Relaxed structures: R-3m LiRhO2(10-14) on Fd-3m Ge(110)

4 cells of LiRhO2(10-14) on 3 of Ge(110), with [20-2-1] along [001]; the film is strained by −1.1% and −2.9% in the plane and +2.4% along its normal. The learned potential PET-MAD placed the film on the substrate, for up to three pairs of terminations. DFT then relaxed up to 6 Å on each side of the interface, with the rest of the substrate held and the rest of the film rigid, and the same atoms of each slab alone.

The interface (66 Ge, 6 H, 36 Li, 72 O and 36 Rh atoms), relaxed in r2SCAN+rVV10:
216
Lattice="0 5.658 0 -12.0024 0 0 0 0 53.76" pbc="T T F"
H -11.991 1.942 6.538
H -7.991 1.942 6.538
H -3.99 1.942 6.538
H -10.001 5.136 6.534
H -6 5.136 6.534
H -1.999 5.136 6.534
Ge -11.999 2.852 7.78
Ge -7.998 2.852 7.78
Ge -3.997 2.852 7.78
Ge -9.998 4.229 7.78
Ge -5.997 4.229 7.78
Ge -1.997 4.229 7.78
Ge -9.998 0.001 9.751
Ge -5.998 0.001 9.751
Ge -1.997 0.001 9.751
Ge -11.998 1.418 9.751
Ge -7.998 1.418 9.751
Ge -3.997 1.418 9.751
Ge -12.001 2.829 11.754
Ge -8 2.829 11.754
Ge -3.999 2.829 11.754
Ge -9.999 4.246 11.753
Ge -5.999 4.246 11.753
Ge -1.998 4.246 11.753
Ge -10.002 0 13.754
Ge -6.001 0 13.754
Ge -2 0 13.754
Ge -8.002 1.415 13.754
Ge -4.001 1.415 13.754
Ge 0 1.415 13.754
Ge -8.002 2.829 15.755
Ge -4.001 2.829 15.755
Ge 0 2.829 15.755
Ge -10.002 4.244 15.755
Ge -6.001 4.244 15.755
Ge -2 4.244 15.755
Ge -10.002 0 17.755
Ge -6.001 0 17.755
Ge -2 0 17.755
Ge -8.002 1.415 17.755
Ge -4.001 1.415 17.755
Ge 0 1.415 17.755
Ge -8.002 2.829 19.755
Ge -4.001 2.829 19.755
Ge 0 2.829 19.755
Ge -10.002 4.244 19.755
Ge -6.001 4.244 19.755
Ge -2 4.244 19.755
Ge -10.002 0 21.756
Ge -6.001 0 21.756
Ge -2 0 21.756
Ge -8.002 1.415 21.756
Ge -4.001 1.415 21.756
Ge 0 1.415 21.756
Ge -8.047 2.875 23.702
Ge -3.957 2.877 23.701
Ge -6.002 4.194 23.713
Ge -0.001 2.796 23.797
Ge -10.053 4.271 23.798
Ge -1.95 4.271 23.798
Ge -6.003 0.053 25.6
Ge -8.018 1.336 25.566
Ge -3.988 1.337 25.564
Ge -10.034 0.025 25.842
Ge -1.972 0.027 25.84
Ge -0.001 1.473 25.888
Ge -7.846 2.719 27.478
Ge -4.157 2.719 27.477
Ge -6.002 4.212 27.472
Ge -9.763 4.103 27.747
Ge -2.243 4.106 27.745
Ge -0.004 2.966 27.858
O -6.002 4.407 29.354
O -9.163 4.425 29.512
O -2.841 4.425 29.511
Rh -7.546 2.883 29.819
Rh -4.457 2.882 29.819
Rh -10.576 2.888 29.965
Rh -1.428 2.887 29.964
Li -7.551 0.064 30.103
Li -4.454 0.064 30.102
O -8.998 1.547 30.189
O -3.006 1.546 30.189
O -6.002 1.618 30.154
O -0.001 4.311 30.166
Li -10.577 0.031 30.287
Li -1.428 0.031 30.287
O -0.001 1.516 30.323
O -10.457 2.871 32.149
Rh -8.986 1.485 32.212
Rh -6.002 1.493 32.176
Rh -3.019 1.485 32.212
O -7.49 2.886 32.158
O -4.515 2.886 32.158
O -1.547 2.871 32.152
Li -0.002 4.273 32.207
O -10.504 0.105 32.334
O -7.496 0.063 32.276
O -4.509 0.063 32.275
O -1.5 0.105 32.334
Rh -0.001 1.508 32.298
Li -8.962 4.21 32.421
Li -6.002 4.208 32.395
Li -3.043 4.21 32.422
O -6.003 1.331 34.249
O -8.993 1.338 34.288
O -3.012 1.338 34.288
Li -7.495 2.76 34.345
Li -4.51 2.76 34.346
O -0.002 1.343 34.36
Li -10.501 2.766 34.405
Li -1.504 2.767 34.401
Rh -10.501 5.613 34.386
Rh -7.499 5.607 34.361
Rh -4.507 5.607 34.361
Rh -1.505 5.613 34.386
O -9.001 4.216 34.466
O -6.003 4.211 34.466
O -3.004 4.216 34.466
O -0.002 4.223 34.472
O -10.504 5.47 36.43
O -7.503 5.47 36.43
O -4.503 5.47 36.43
O -1.502 5.47 36.43
Li -9.004 1.249 36.52
Li -6.003 1.249 36.52
Li -3.002 1.249 36.52
Li -0.002 1.249 36.52
Rh -9.004 4.079 36.52
Rh -6.003 4.079 36.52
Rh -3.002 4.079 36.52
Rh -0.002 4.079 36.52
O -10.504 2.688 36.61
O -7.503 2.688 36.61
O -4.503 2.688 36.61
O -1.502 2.688 36.61
O -9.004 3.936 38.579
O -6.003 3.936 38.579
O -3.003 3.936 38.579
O -0.002 3.936 38.579
Rh -10.504 2.545 38.669
Rh -7.503 2.545 38.669
Rh -4.503 2.545 38.669
Rh -1.502 2.545 38.669
Li -10.504 5.374 38.669
Li -7.503 5.374 38.669
Li -4.503 5.374 38.669
Li -1.502 5.374 38.669
O -9.004 1.154 38.759
O -6.003 1.154 38.759
O -3.002 1.154 38.759
O -0.002 1.154 38.759
O -10.504 2.403 40.729
O -7.503 2.403 40.729
O -4.503 2.403 40.729
O -1.502 2.403 40.729
Rh -9.004 1.011 40.819
Rh -6.003 1.011 40.819
Rh -3.002 1.011 40.819
Rh -0.002 1.011 40.819
Li -9.004 3.84 40.819
Li -6.003 3.84 40.819
Li -3.002 3.84 40.819
Li -0.002 3.84 40.819
O -10.504 5.278 40.909
O -7.503 5.278 40.909
O -4.503 5.278 40.909
O -1.502 5.278 40.909
O -9.003 0.867 42.878
O -6.003 0.867 42.878
O -3.002 0.867 42.878
O -0.002 0.867 42.878
Li -10.512 2.316 42.88
Li -7.511 2.316 42.88
Li -4.511 2.316 42.88
Li -1.51 2.316 42.88
O -9.003 3.732 43.016
O -6.003 3.732 43.016
O -3.002 3.732 43.016
O -0.001 3.732 43.016
Rh -10.504 5.13 42.958
Rh -7.504 5.13 42.958
Rh -4.503 5.13 42.958
Rh -1.502 5.13 42.958
O -10.505 4.953 44.998
O -7.505 4.953 44.998
O -4.504 4.953 44.998
O -1.504 4.953 44.998
Rh -9.006 3.571 45.103
Rh -6.005 3.571 45.103
Rh -3.005 3.571 45.103
Rh -0.004 3.571 45.103
Li -9.013 0.706 45.208
Li -6.012 0.706 45.208
Li -3.011 0.706 45.208
Li -0.011 0.706 45.208
O -10.505 2.197 45.272
O -7.505 2.197 45.272
O -4.504 2.197 45.272
O -1.503 2.197 45.272
O -9.008 0.706 47.229
O -6.008 0.706 47.229
O -3.007 0.706 47.229
O -0.006 0.706 47.229
O -9.008 3.477 47.155
O -6.008 3.477 47.155
O -3.007 3.477 47.155
O -0.007 3.477 47.155
Li -10.51 4.976 47.238
Li -7.509 4.976 47.238
Li -4.508 4.976 47.238
Li -1.508 4.976 47.238
Rh -10.509 2.051 47.251
Rh -7.508 2.051 47.251
Rh -4.508 2.051 47.251
Rh -1.507 2.051 47.251

The strained slab of R-3m LiRhO2(10-14) alone (36 Li, 72 O and 36 Rh atoms), relaxed in r2SCAN+rVV10:
144
Lattice="0 5.658 0 -12.0024 0 0 0 0 30.24" pbc="T T F"
Li -10.505 0.151 6.539
Li -7.505 0.15 6.539
Li -4.505 0.15 6.539
Li -1.504 0.151 6.539
Rh -10.506 3.078 6.508
Rh -7.505 3.078 6.508
Rh -4.505 3.078 6.508
Rh -1.504 3.078 6.508
O -9.006 4.404 6.507
O -6.005 4.404 6.507
O -3.004 4.404 6.507
O -0.004 4.404 6.507
O -9.006 1.634 6.62
O -6.005 1.634 6.62
O -3.004 1.634 6.62
O -0.004 1.634 6.62
O -10.506 2.902 8.481
O -7.505 2.902 8.481
O -4.504 2.902 8.481
O -1.504 2.902 8.481
Li -9.007 4.402 8.557
Li -6.006 4.402 8.557
Li -3.005 4.402 8.557
Li -0.005 4.402 8.556
Rh -9.005 1.535 8.655
Rh -6.005 1.535 8.655
Rh -3.004 1.535 8.655
Rh -0.004 1.535 8.655
O -10.506 0.156 8.78
O -7.505 0.156 8.78
O -4.505 0.156 8.78
O -1.504 0.156 8.78
O -9.005 1.376 10.743
O -6.005 1.376 10.744
O -3.004 1.376 10.743
O -0.003 1.376 10.744
Rh -10.505 5.64 10.822
Rh -7.505 5.64 10.822
Rh -4.504 5.64 10.822
Rh -1.504 5.64 10.822
Li -10.506 2.784 10.908
Li -7.506 2.785 10.907
Li -4.505 2.784 10.908
Li -1.504 2.784 10.908
O -9.005 4.244 10.913
O -6.005 4.244 10.913
O -3.004 4.244 10.913
O -0.003 4.244 10.913
O -10.505 5.491 12.878
O -7.505 5.491 12.878
O -4.504 5.491 12.878
O -1.504 5.491 12.878
Li -9.005 1.27 12.968
Li -6.004 1.27 12.968
Li -3.004 1.27 12.968
Li -0.003 1.27 12.968
Rh -9.005 4.1 12.968
Rh -6.004 4.1 12.968
Rh -3.004 4.1 12.968
Rh -0.003 4.1 12.968
O -10.505 2.708 13.058
O -7.505 2.708 13.058
O -4.504 2.708 13.058
O -1.503 2.708 13.058
O -9.005 3.957 15.028
O -6.005 3.957 15.028
O -3.004 3.957 15.028
O -0.003 3.957 15.028
Rh -10.505 2.566 15.118
Rh -7.505 2.566 15.118
Rh -4.504 2.566 15.118
Rh -1.503 2.566 15.118
Li -10.505 5.395 15.118
Li -7.505 5.395 15.118
Li -4.504 5.395 15.118
Li -1.503 5.395 15.118
O -9.005 1.175 15.208
O -6.004 1.175 15.208
O -3.004 1.175 15.208
O -0.003 1.175 15.208
O -10.505 2.424 17.177
O -7.505 2.424 17.177
O -4.504 2.424 17.177
O -1.504 2.424 17.177
Rh -9.005 1.032 17.267
Rh -6.004 1.032 17.267
Rh -3.004 1.032 17.267
Rh -0.003 1.032 17.267
Li -9.005 3.861 17.268
Li -6.004 3.861 17.268
Li -3.004 3.861 17.268
Li -0.003 3.861 17.268
O -10.505 5.299 17.358
O -7.505 5.299 17.358
O -4.504 5.299 17.358
O -1.503 5.299 17.358
O -9.005 0.888 19.326
O -6.004 0.888 19.326
O -3.004 0.888 19.326
O -0.003 0.888 19.326
Li -10.513 2.337 19.329
Li -7.513 2.337 19.329
Li -4.512 2.337 19.329
Li -1.511 2.337 19.329
Rh -10.506 5.151 19.407
Rh -7.505 5.151 19.407
Rh -4.504 5.151 19.407
Rh -1.504 5.151 19.407
O -9.005 3.753 19.465
O -6.004 3.753 19.465
O -3.003 3.753 19.465
O -0.003 3.753 19.465
O -10.507 4.974 21.447
O -7.506 4.974 21.447
O -4.506 4.974 21.447
O -1.505 4.974 21.447
Rh -9.007 3.592 21.552
Rh -6.007 3.592 21.552
Rh -3.006 3.592 21.552
Rh -0.005 3.592 21.552
Li -9.014 0.727 21.657
Li -6.013 0.727 21.657
Li -3.013 0.727 21.657
Li -0.012 0.727 21.657
O -10.507 2.218 21.721
O -7.506 2.218 21.721
O -4.505 2.218 21.721
O -1.505 2.218 21.721
O -9.01 3.498 23.604
O -6.009 3.498 23.604
O -3.009 3.498 23.604
O -0.008 3.498 23.604
O -9.009 0.727 23.677
O -6.009 0.727 23.677
O -3.008 0.727 23.677
O -0.008 0.727 23.677
Rh -10.51 2.072 23.7
Rh -7.51 2.072 23.7
Rh -4.509 2.072 23.7
Rh -1.508 2.072 23.7
Li -10.511 4.997 23.687
Li -7.51 4.997 23.687
Li -4.51 4.997 23.687
Li -1.509 4.997 23.687
